Relaxed structures from a DFT study of these cases:
- Nb on Si's site in NbSi2 (P6222)
- Si vacancy in NbSi2 (P6222)
- Nb vacancy in NbSi2 (P6222)
- interstitial Si in NbSi2 (P6222)
- interstitial Nb in NbSi2 (P6222)
- off-center Si on Nb's site in NbSi2 (P6222)

They can include metastable forms and reference structures, such as a clean host or a free molecule. Learned potentials proposed many of the starting structures, and made any amorphous part.

A periodic cell (Nb81Si163), relaxed in r2SCAN:
244
Lattice="14.3803 0 0 -7.1902 12.4537 0 0 0 19.755" pbc="T T T"
Si 0 0 0
Si 5.941 0.657 1.099
Si 10.734 0.659 1.103
Nb -1.187 2.094 1.119
Nb 3.638 2.107 1.107
Nb 8.386 2.072 1.102
Si 6.058 3.491 1.101
Si 10.843 3.494 1.107
Si 1.27 3.586 1.077
Si -1.257 4.831 1.119
Si 3.553 4.829 1.101
Si 8.333 4.803 1.101
Nb -3.595 6.227 1.101
Nb 1.201 6.24 1.099
Nb 5.989 6.214 1.099
Si 3.637 7.625 1.101
Si 8.447 7.623 1.119
Si -1.143 7.65 1.101
Si 5.92 8.868 1.077
Si -3.652 8.96 1.107
Si 1.132 8.963 1.101
Nb 3.552 10.347 1.107
Nb -1.195 10.382 1.102
Nb 8.377 10.359 1.119
Si -3.544 11.795 1.103
Si 1.249 11.797 1.099
Si 1.337 1.118 1.4
Si 5.853 11.336 1.4
Nb 7.19 0 3.295
Nb 11.965 0.018 3.344
Si 4.802 1.309 3.303
Si 9.58 1.321 3.297
Si 7.192 2.833 3.297
Si 11.98 2.849 3.302
Si 2.418 2.872 3.332
Nb 0 4.157 3.303
Nb 4.795 4.154 3.3
Nb 9.588 4.152 3.298
Si -2.4 5.474 3.302
Si 2.395 5.482 3.299
Si 7.192 5.465 3.297
Si -0.002 6.989 3.297
Si 4.795 6.972 3.299
Si 9.59 6.98 3.302
Nb -2.398 8.302 3.298
Nb 2.396 8.299 3.3
Nb 7.19 8.296 3.303
Si -4.79 9.604 3.302
Si -0.002 9.621 3.297
Si 4.772 9.581 3.332
Si -2.389 11.133 3.297
Si 2.388 11.144 3.303
Nb -4.775 12.436 3.344
Si -0.062 1.327 3.372
Si 7.252 11.126 3.372
Si 13.23 0.646 5.535
Si 3.669 0.664 5.506
Si 8.443 0.66 5.492
Nb 1.202 2.079 5.499
Nb 5.997 2.077 5.494
Nb 10.785 2.074 5.492
Si -1.258 3.496 5.499
Si 3.553 3.497 5.506
Si 8.332 3.494 5.491
Si 1.258 4.813 5.495
Si 6.052 4.81 5.492
Si 10.842 4.81 5.494
Nb -1.197 6.225 5.49
Nb 3.595 6.227 5.495
Nb 8.387 6.229 5.49
Si -3.652 7.643 5.494
Si 1.138 7.643 5.492
Si 5.932 7.641 5.495
Si -1.142 8.96 5.491
Si 3.637 8.956 5.506
Si 8.448 8.957 5.499
Nb -3.595 10.379 5.492
Nb 1.193 10.377 5.494
Nb 5.988 10.375 5.499
Si -6.04 11.807 5.535
Si -1.253 11.794 5.492
Si 3.521 11.789 5.506
Si 1.142 0.667 7.698
Si 5.935 0.658 7.685
Si 10.726 0.66 7.688
Nb -1.199 2.078 7.692
Nb 3.597 2.077 7.69
Nb 8.389 2.077 7.685
Si 1.257 3.496 7.688
Si 6.051 3.494 7.686
Si 10.842 3.493 7.685
Si -1.256 4.813 7.686
Si 3.537 4.813 7.689
Si 8.331 4.81 7.684
Nb -3.595 6.227 7.685
Nb 1.198 6.228 7.686
Nb 5.992 6.226 7.686
Si -1.141 7.643 7.684
Si 3.653 7.641 7.689
Si 8.446 7.641 7.686
Si -3.652 8.96 7.685
Si 1.139 8.96 7.686
Si 5.934 8.957 7.688
Nb -5.991 10.376 7.692
Nb -1.199 10.377 7.685
Nb 3.593 10.377 7.69
Si -3.535 11.794 7.688
Si 1.255 11.796 7.685
Si 6.048 11.787 7.698
Nb 2.399 0 9.877
Nb 7.19 0 9.877
Nb 11.981 0 9.877
Si 0 1.318 9.877
Si 4.796 1.317 9.878
Si 9.584 1.317 9.877
Si 2.398 2.838 9.878
Si 7.19 2.834 9.877
Si 11.982 2.838 9.877
Nb 0 4.154 9.877
Nb 4.794 4.151 9.878
Nb 9.586 4.151 9.877
Si -2.396 5.47 9.876
Si 2.396 5.47 9.879
Si 7.19 5.467 9.877
Si 0 6.987 9.877
Si 4.794 6.984 9.879
Si 9.587 6.984 9.876
Nb -2.396 8.302 9.877
Nb 2.396 8.302 9.878
Nb 7.19 8.3 9.877
Si -4.792 9.616 9.877
Si 0 9.62 9.877
Si 4.792 9.616 9.878
Si -2.394 11.137 9.877
Si 2.394 11.137 9.878
Si 7.19 11.135 9.877
Si 3.655 0.66 12.067
Si 8.445 0.658 12.07
Si 13.238 0.667 12.057
Nb 1.199 2.078 12.063
Nb 5.991 2.077 12.07
Nb 10.783 2.077 12.065
Si -1.257 3.496 12.067
Si 3.538 3.493 12.07
Si 8.329 3.494 12.069
Si 1.256 4.813 12.069
Si 6.049 4.81 12.071
Si 10.843 4.813 12.066
Nb -1.198 6.228 12.069
Nb 3.595 6.227 12.07
Nb 8.389 6.226 12.069
Si -3.653 7.641 12.066
Si 1.141 7.643 12.071
Si 5.934 7.641 12.069
Si -1.139 8.96 12.069
Si 3.652 8.96 12.07
Si 8.447 8.957 12.067
Nb -3.593 10.377 12.065
Nb 1.199 10.377 12.07
Nb 5.991 10.376 12.063
Si -6.048 11.787 12.057
Si -1.255 11.796 12.07
Si 3.535 11.794 12.067
Si 1.15 0.646 14.22
Si 10.711 0.664 14.249
Si 10.828 3.497 14.249
Si -3.637 8.956 14.249
Si -3.521 11.789 14.249
Si 6.04 11.807 14.22
Si 5.938 0.66 14.263
Nb 3.595 2.074 14.263
Nb 8.383 2.077 14.261
Nb 13.178 2.079 14.256
Si 1.258 3.496 14.256
Si 6.049 3.494 14.264
Si -1.258 4.813 14.26
Si 3.538 4.81 14.261
Si 8.328 4.81 14.262
Nb -3.595 6.227 14.26
Nb 1.197 6.225 14.265
Nb 5.993 6.229 14.265
Si -1.138 7.643 14.262
Si 3.652 7.643 14.261
Si 8.448 7.641 14.26
Si 1.142 8.96 14.264
Si 5.933 8.957 14.256
Nb -5.988 10.375 14.256
Nb -1.193 10.377 14.261
Nb 3.595 10.379 14.263
Si 1.253 11.794 14.263
Nb 2.415 0.018 16.411
Si 0.062 1.327 16.383
Si 11.962 2.872 16.423
Si -4.772 9.581 16.423
Si 7.129 11.126 16.383
Nb 4.775 12.436 16.411
Nb 7.19 0 16.46
Si 4.801 1.321 16.458
Si 9.578 1.309 16.452
Si 2.401 2.849 16.453
Si 7.188 2.833 16.457
Nb 0 4.157 16.452
Nb 4.793 4.152 16.457
Nb 9.586 4.154 16.455
Si -2.395 5.482 16.456
Si 2.4 5.474 16.453
Si 7.188 5.465 16.458
Si 0.002 6.989 16.458
Si 4.79 6.98 16.453
Si 9.586 6.972 16.456
Nb -2.396 8.299 16.455
Nb 2.398 8.302 16.457
Nb 7.19 8.296 16.452
Si 0.002 9.621 16.457
Si 4.79 9.604 16.453
Si -2.388 11.144 16.452
Si 2.389 11.133 16.458
Si 13.043 1.118 18.355
Si -5.853 11.336 18.355
Nb 1.187 2.094 18.636
Nb 10.742 2.107 18.648
Si 3.538 3.494 18.648
Si 1.257 4.831 18.636
Si 5.933 7.623 18.636
Si 3.652 8.96 18.648
Nb -3.552 10.347 18.648
Nb 6.003 10.359 18.636
Si 3.646 0.659 18.652
Si 8.439 0.657 18.656
Nb 5.995 2.072 18.653
Si 8.322 3.491 18.654
Si -1.27 3.586 18.678
Si 6.047 4.803 18.654
Si 10.827 4.829 18.654
Nb -1.201 6.24 18.656
Nb 3.595 6.227 18.654
Nb 8.391 6.214 18.656
Si -3.637 7.625 18.654
Si 1.143 7.65 18.654
Si 8.46 8.868 18.678
Si -1.132 8.963 18.654
Nb 1.195 10.382 18.653
Si -1.249 11.797 18.656
Si 3.544 11.795 18.652

A periodic cell (Nb81Si163), relaxed in r2SCAN:
244
Lattice="14.3803 0 0 -7.1902 12.4537 0 0 0 19.755" pbc="T T T"
Si 0.759 3.552 0.793
Si 4.033 4.75 0.793
Si 5.951 0.647 1.074
Si 10.724 0.65 1.092
Si 1.143 0.663 1.09
Nb 3.616 2.075 1.074
Nb 8.4 2.071 1.094
Nb 13.133 2.054 1.086
Si 6.136 3.458 1.116
Si 10.818 3.488 1.092
Si -1.344 4.844 1.116
Si 8.355 4.814 1.092
Nb 1.176 6.226 1.074
Nb 6.04 6.248 1.086
Nb 10.772 6.23 1.094
Si 3.649 7.638 1.09
Si -1.159 7.655 1.073
Si 8.448 7.652 1.092
Si -3.658 8.965 1.091
Si 1.139 8.961 1.086
Si 5.936 8.967 1.094
Nb -1.199 10.378 1.091
Nb 3.599 10.378 1.091
Nb 8.383 10.377 1.091
Si -3.537 11.794 1.086
Si 1.26 11.79 1.091
Si 6.047 11.788 1.094
Si 2.396 4.151 2.193
Si 0.002 1.322 3.296
Si 4.866 1.258 3.27
Si 9.593 1.315 3.294
Si 7.208 2.824 3.312
Si 11.982 2.834 3.3
Nb 4.803 4.132 3.311
Nb -0.011 4.17 3.311
Nb 9.586 4.151 3.294
Si -2.416 5.478 3.312
Si 7.191 5.468 3.3
Si -0.074 7.044 3.27
Si 4.79 6.979 3.296
Si 9.58 6.986 3.294
Nb -2.407 8.311 3.291
Nb 7.187 8.307 3.294
Nb 2.39 8.355 3.299
Si -4.8 9.613 3.293
Si -0.009 9.643 3.293
Si 4.798 9.625 3.291
Si -2.389 11.113 3.293
Si 2.402 11.142 3.293
Si 7.185 11.131 3.291
Nb -4.789 12.4 3.299
Nb 0.009 12.445 3.291
Nb 4.795 12.449 3.294
Si 2.695 2.434 3.592
Si 2.096 5.868 3.592
Si 3.675 0.62 5.525
Si 8.449 0.658 5.489
Si 13.232 0.654 5.489
Nb 1.173 2.068 5.537
Nb 5.996 2.072 5.496
Nb 10.784 2.076 5.491
Si -1.272 3.496 5.495
Si 8.337 3.492 5.495
Si 6.064 4.805 5.495
Si 10.836 4.809 5.495
Nb -1.204 6.23 5.496
Nb 3.619 6.234 5.537
Nb 8.388 6.225 5.491
Si -3.657 7.644 5.489
Si 5.941 7.648 5.489
Si 1.117 7.681 5.525
Si -1.154 8.966 5.492
Si 3.663 8.964 5.495
Si 8.444 8.959 5.49
Nb -3.594 10.375 5.492
Nb 1.195 10.38 5.492
Nb 5.991 10.378 5.487
Si -6.061 11.791 5.495
Si -1.244 11.789 5.492
Si 3.539 11.796 5.49
Si 3.576 3.54 5.565
Si 1.216 4.761 5.565
Si 1.137 0.641 7.699
Si 5.935 0.655 7.688
Si 10.727 0.659 7.684
Nb -1.198 2.074 7.685
Nb 3.595 2.07 7.692
Nb 8.385 2.075 7.683
Si 1.261 3.478 7.728
Si 6.053 3.492 7.692
Si 10.841 3.492 7.686
Si -1.261 4.81 7.692
Si 3.531 4.824 7.728
Si 8.331 4.81 7.686
Nb -3.593 6.227 7.683
Nb 1.197 6.231 7.692
Nb 5.99 6.227 7.685
Si -1.143 7.647 7.688
Si 8.446 7.642 7.684
Si 3.655 7.661 7.699
Si -3.654 8.958 7.685
Si 1.143 8.976 7.699
Si 5.936 8.963 7.685
Nb -1.199 10.378 7.687
Nb 3.596 10.383 7.686
Nb 8.386 10.372 7.686
Si -3.542 11.779 7.699
Si 1.256 11.797 7.685
Si 6.046 11.792 7.685
Nb 7.19 -0.001 9.879
Nb 11.982 0 9.877
Si -0.003 1.316 9.881
Si 4.796 1.314 9.881
Si 9.586 1.317 9.876
Si 2.402 2.828 9.891
Si 7.192 2.832 9.879
Si 11.982 2.833 9.877
Nb -0.003 4.151 9.884
Nb 4.795 4.15 9.884
Nb 9.586 4.151 9.877
Si -2.4 5.47 9.879
Si 2.39 5.473 9.891
Si 7.19 5.468 9.877
Si -0.004 6.987 9.881
Si 4.795 6.986 9.881
Si 9.586 6.984 9.876
Nb -2.398 8.303 9.879
Nb 2.396 8.304 9.883
Nb 7.19 8.301 9.877
Si -4.794 9.617 9.879
Si -0.004 9.621 9.882
Si 4.794 9.62 9.878
Si -2.395 11.135 9.882
Si 2.396 11.138 9.879
Si 7.188 11.135 9.878
Nb -4.794 12.451 9.883
Si 3.655 0.655 12.071
Si 8.446 0.657 12.07
Si 13.238 0.655 12.07
Nb 1.196 2.073 12.07
Nb 5.993 2.074 12.07
Nb 10.784 2.075 12.07
Si -1.261 3.493 12.07
Si 3.538 3.492 12.07
Si 8.331 3.491 12.069
Si 1.254 4.81 12.07
Si 6.052 4.808 12.07
Si 10.841 4.81 12.069
Nb -1.201 6.227 12.07
Nb 3.596 6.228 12.07
Nb 8.388 6.227 12.07
Si -3.655 7.644 12.07
Si 1.137 7.646 12.071
Si 5.934 7.646 12.07
Si -1.143 8.961 12.072
Si 3.654 8.963 12.071
Si 8.445 8.961 12.07
Nb -3.596 10.377 12.071
Nb 1.198 10.378 12.071
Nb 5.991 10.378 12.07
Si -6.052 11.792 12.071
Si -1.255 11.794 12.072
Si 3.537 11.794 12.07
Si 1.248 3.495 14.25
Si 3.544 4.806 14.25
Si 1.14 0.656 14.26
Si 5.936 0.657 14.262
Si 10.725 0.657 14.261
Nb 3.596 2.073 14.256
Nb 8.389 2.075 14.262
Nb 13.179 2.074 14.257
Si 6.052 3.491 14.26
Si 10.839 3.494 14.258
Si -1.26 4.811 14.26
Si 8.333 4.808 14.258
Nb 1.196 6.228 14.256
Nb 5.993 6.227 14.258
Nb 10.783 6.227 14.262
Si -1.144 7.645 14.262
Si 3.652 7.646 14.26
Si 8.447 7.645 14.261
Si -3.653 8.961 14.264
Si 1.14 8.961 14.263
Si 5.934 8.962 14.262
Nb -5.992 10.377 14.263
Nb -1.199 10.378 14.263
Nb 3.593 10.378 14.263
Si -3.538 11.794 14.263
Si 1.255 11.795 14.264
Si 6.048 11.793 14.262
Si -0.014 1.305 16.442
Si 4.795 1.313 16.449
Si 2.381 2.832 16.412
Si 11.971 2.823 16.441
Nb -0.005 4.149 16.448
Nb 4.797 4.153 16.448
Si 2.411 5.47 16.412
Si 7.201 5.479 16.441
Si -0.003 6.988 16.449
Si 4.806 6.996 16.442
Nb 2.395 0 16.455
Nb 7.188 0.002 16.458
Si 9.584 1.314 16.455
Si 7.193 2.834 16.453
Nb 9.586 4.151 16.453
Si -2.401 5.468 16.453
Si 9.588 6.987 16.455
Nb -2.397 8.3 16.458
Nb 2.397 8.301 16.455
Nb 7.193 8.306 16.454
Si -4.793 9.619 16.457
Si -0.001 9.62 16.454
Si 4.793 9.623 16.456
Si -2.397 11.135 16.454
Si 2.395 11.136 16.457
Si 7.189 11.132 16.456
Nb 4.789 12.449 16.454
Si 3.663 0.647 18.645
Si 13.241 0.646 18.645
Nb 1.204 2.05 18.604
Nb 5.996 2.072 18.645
Nb 10.781 2.076 18.648
Si 3.515 3.434 18.576
Si -1.301 3.493 18.616
Si 8.341 3.484 18.649
Si 6.093 4.809 18.616
Si 10.831 4.817 18.649
Si 1.277 4.868 18.576
Nb -1.204 6.229 18.645
Nb 8.391 6.226 18.648
Nb 3.588 6.252 18.604
Si 1.129 7.654 18.645
Si 5.931 7.655 18.645
Si -1.144 8.966 18.646
Nb -3.595 10.378 18.649
Nb 1.197 10.377 18.649
Si -1.254 11.789 18.646
Si 8.447 0.655 18.651
Si -3.656 7.647 18.651
Si 3.652 8.969 18.651
Si 8.445 8.963 18.65
Nb 5.991 10.378 18.653
Si -6.05 11.786 18.651
Si 3.537 11.792 18.65

A periodic cell (Nb80Si162), relaxed in r2SCAN:
242
Lattice="14.3803 0 0 -7.1902 12.4537 0 0 0 19.755" pbc="T T T"
Si 1.069 0.694 1.083
Si 5.93 0.66 1.097
Si 10.741 0.667 1.097
Nb 3.599 2.079 1.102
Nb 8.385 2.072 1.102
Si 1.242 3.485 1.097
Si 6.053 3.491 1.097
Si 10.914 3.457 1.083
Si -1.261 4.73 1.112
Si 3.526 4.803 1.097
Si 8.354 4.801 1.09
Nb -3.584 6.207 1.097
Nb 1.203 6.228 1.093
Nb 5.998 6.231 1.097
Si -1.144 7.619 1.105
Si 3.654 7.648 1.098
Si 8.451 7.647 1.097
Si -3.658 8.958 1.097
Si 1.14 8.957 1.098
Si 5.938 8.986 1.105
Nb -6.003 10.398 1.097
Nb -1.205 10.374 1.097
Nb 3.59 10.377 1.093
Si -3.561 11.804 1.09
Si 1.268 11.802 1.097
Si 6.054 11.875 1.112
Si -0.091 1.436 3.218
Si 12.074 2.715 3.218
Nb 2.377 0.023 3.28
Si 4.792 1.323 3.292
Si 9.598 1.315 3.287
Si 2.385 2.836 3.287
Si 7.192 2.828 3.292
Nb 9.607 4.128 3.28
Nb 0.012 4.16 3.318
Nb 4.801 4.154 3.29
Si -2.386 5.47 3.297
Si 2.401 5.47 3.288
Si 7.205 5.459 3.287
Si -0.001 6.98 3.291
Si 4.797 6.984 3.291
Si 9.591 6.979 3.294
Nb -2.4 8.306 3.292
Nb 2.397 8.302 3.291
Nb 7.193 8.299 3.292
Si -4.798 9.626 3.294
Si -0.003 9.621 3.291
Si 4.794 9.625 3.291
Si -2.411 11.146 3.287
Si 2.392 11.135 3.288
Si 7.179 11.135 3.297
Nb 4.782 12.445 3.318
Nb -0.007 12.451 3.29
Si 3.642 0.662 5.482
Si 8.445 0.659 5.483
Si 13.252 0.667 5.479
Nb 1.198 2.074 5.485
Nb 5.992 2.076 5.488
Nb 10.786 2.077 5.485
Si -1.269 3.484 5.479
Si 3.539 3.492 5.483
Si 8.341 3.489 5.482
Si 1.257 4.809 5.492
Si 6.053 4.811 5.486
Si 10.852 4.797 5.48
Nb -1.196 6.227 5.493
Nb 3.598 6.229 5.487
Nb 8.395 6.221 5.485
Si -3.652 7.645 5.485
Si 1.143 7.644 5.488
Si 5.935 7.645 5.486
Si -1.142 8.96 5.486
Si 3.651 8.961 5.488
Si 8.446 8.96 5.485
Nb -3.601 10.383 5.485
Nb 1.196 10.376 5.487
Nb 5.99 10.378 5.493
Si -6.058 11.808 5.48
Si -1.26 11.794 5.486
Si 3.536 11.796 5.492
Si 1.14 0.66 7.682
Si 5.933 0.658 7.681
Si 10.728 0.663 7.679
Nb -1.198 2.076 7.691
Nb 3.596 2.077 7.682
Nb 8.388 2.075 7.682
Si 1.255 3.489 7.679
Si 6.05 3.493 7.681
Si 10.843 3.491 7.682
Si -1.253 4.802 7.679
Si 3.537 4.808 7.681
Si 8.333 4.807 7.68
Nb -3.593 6.227 7.677
Nb 1.197 6.227 7.683
Nb 5.992 6.227 7.682
Si -1.142 7.646 7.684
Si 3.652 7.644 7.683
Si 8.446 7.642 7.681
Si -3.652 8.963 7.681
Si 1.142 8.961 7.683
Si 5.935 8.959 7.684
Nb -1.199 10.378 7.682
Nb 3.596 10.378 7.683
Nb 8.387 10.378 7.677
Si -3.54 11.798 7.68
Si 1.256 11.797 7.681
Si 6.047 11.803 7.679
Nb 2.396 0 9.877
Nb 7.189 0 9.877
Nb 11.983 0 9.877
Si 0.001 1.317 9.878
Si 4.793 1.317 9.877
Si 9.587 1.317 9.876
Si 2.397 2.834 9.876
Si 7.191 2.834 9.877
Si 11.982 2.835 9.878
Nb 0.001 4.151 9.877
Nb 4.794 4.151 9.877
Nb 9.587 4.151 9.877
Si -2.396 5.469 9.875
Si 2.398 5.468 9.877
Si 7.192 5.468 9.876
Si -0.001 6.985 9.878
Si 4.793 6.985 9.877
Si 9.588 6.984 9.876
Nb -2.398 8.303 9.878
Nb 2.397 8.302 9.879
Nb 7.191 8.302 9.878
Si -4.795 9.621 9.876
Si 0 9.62 9.877
Si 4.794 9.62 9.878
Si -2.398 11.137 9.876
Si 2.396 11.136 9.877
Si 7.19 11.136 9.875
Si 3.652 0.658 12.072
Si 8.446 0.658 12.073
Si 13.239 0.657 12.072
Nb 1.199 2.076 12.073
Nb 5.992 2.076 12.071
Nb 10.785 2.075 12.073
Si -1.256 3.494 12.072
Si 3.538 3.493 12.073
Si 8.332 3.493 12.072
Si 1.256 4.81 12.074
Si 6.049 4.81 12.073
Si 10.842 4.81 12.075
Nb -1.199 6.227 12.073
Nb 3.596 6.227 12.073
Nb 8.388 6.228 12.072
Si -3.652 7.642 12.074
Si 1.141 7.643 12.073
Si 5.935 7.645 12.074
Si -1.141 8.96 12.074
Si 3.653 8.962 12.073
Si 8.446 8.963 12.074
Nb -3.595 10.377 12.072
Nb 1.198 10.378 12.073
Nb 5.992 10.378 12.073
Si -6.048 11.795 12.075
Si -1.256 11.795 12.073
Si 3.537 11.795 12.074
Si 1.136 0.665 14.271
Si 5.935 0.659 14.267
Si 10.732 0.657 14.271
Nb -1.198 2.076 14.259
Nb 3.594 2.075 14.267
Nb 8.389 2.076 14.267
Si 1.252 3.494 14.271
Si 6.049 3.492 14.267
Si 10.848 3.487 14.271
Si -1.255 4.809 14.268
Si 3.536 4.811 14.269
Si 8.33 4.812 14.266
Nb 1.2 6.227 14.268
Nb 5.992 6.227 14.268
Nb 10.784 6.225 14.273
Si -1.14 7.64 14.27
Si 3.654 7.645 14.269
Si 8.445 7.644 14.269
Si -3.651 8.961 14.269
Si 1.14 8.96 14.269
Si 5.933 8.965 14.27
Nb -5.991 10.38 14.273
Nb -1.199 10.378 14.268
Nb 3.594 10.378 14.268
Si -3.536 11.793 14.266
Si 1.258 11.794 14.269
Si 6.048 11.796 14.268
Nb 2.398 0.002 16.457
Nb 7.187 -0.001 16.463
Nb 11.985 0 16.465
Si -0.014 1.311 16.471
Si 4.795 1.319 16.462
Si 9.587 1.315 16.458
Si 2.397 2.836 16.458
Si 7.189 2.833 16.462
Si 11.997 2.841 16.471
Nb 9.586 4.15 16.457
Nb -0.002 4.152 16.465
Nb 4.796 4.152 16.463
Si -2.39 5.454 16.47
Si 2.397 5.47 16.467
Si 7.191 5.469 16.464
Si -0.002 6.974 16.468
Si 4.796 6.988 16.464
Si 9.586 6.985 16.465
Nb -2.395 8.294 16.465
Nb 2.397 8.302 16.462
Nb 7.189 8.311 16.465
Si -4.792 9.62 16.465
Si -0.003 9.617 16.464
Si 4.796 9.631 16.468
Si -2.398 11.136 16.464
Si 2.396 11.135 16.467
Si 7.184 11.151 16.47
Nb 1.212 2.082 18.632
Nb 10.772 2.07 18.632
Si 3.647 0.661 18.659
Si 8.442 0.656 18.662
Si 13.182 0.797 18.732
Nb 5.992 2.076 18.659
Si -1.198 3.355 18.732
Si 3.541 3.496 18.662
Si 8.336 3.49 18.659
Si 1.252 4.799 18.663
Si 6.05 4.813 18.659
Si 10.836 4.801 18.653
Nb -1.189 6.198 18.67
Nb 3.601 6.232 18.66
Nb 8.387 6.231 18.658
Si -3.649 7.637 18.656
Si 1.145 7.639 18.658
Si 5.933 7.661 18.663
Si -1.14 8.944 18.663
Si 3.648 8.966 18.658
Si 8.442 8.968 18.656
Nb -3.593 10.374 18.658
Nb 1.193 10.373 18.66
Nb 5.982 10.407 18.67
Si -6.042 11.804 18.653
Si -1.257 11.792 18.659
Si 3.541 11.806 18.663
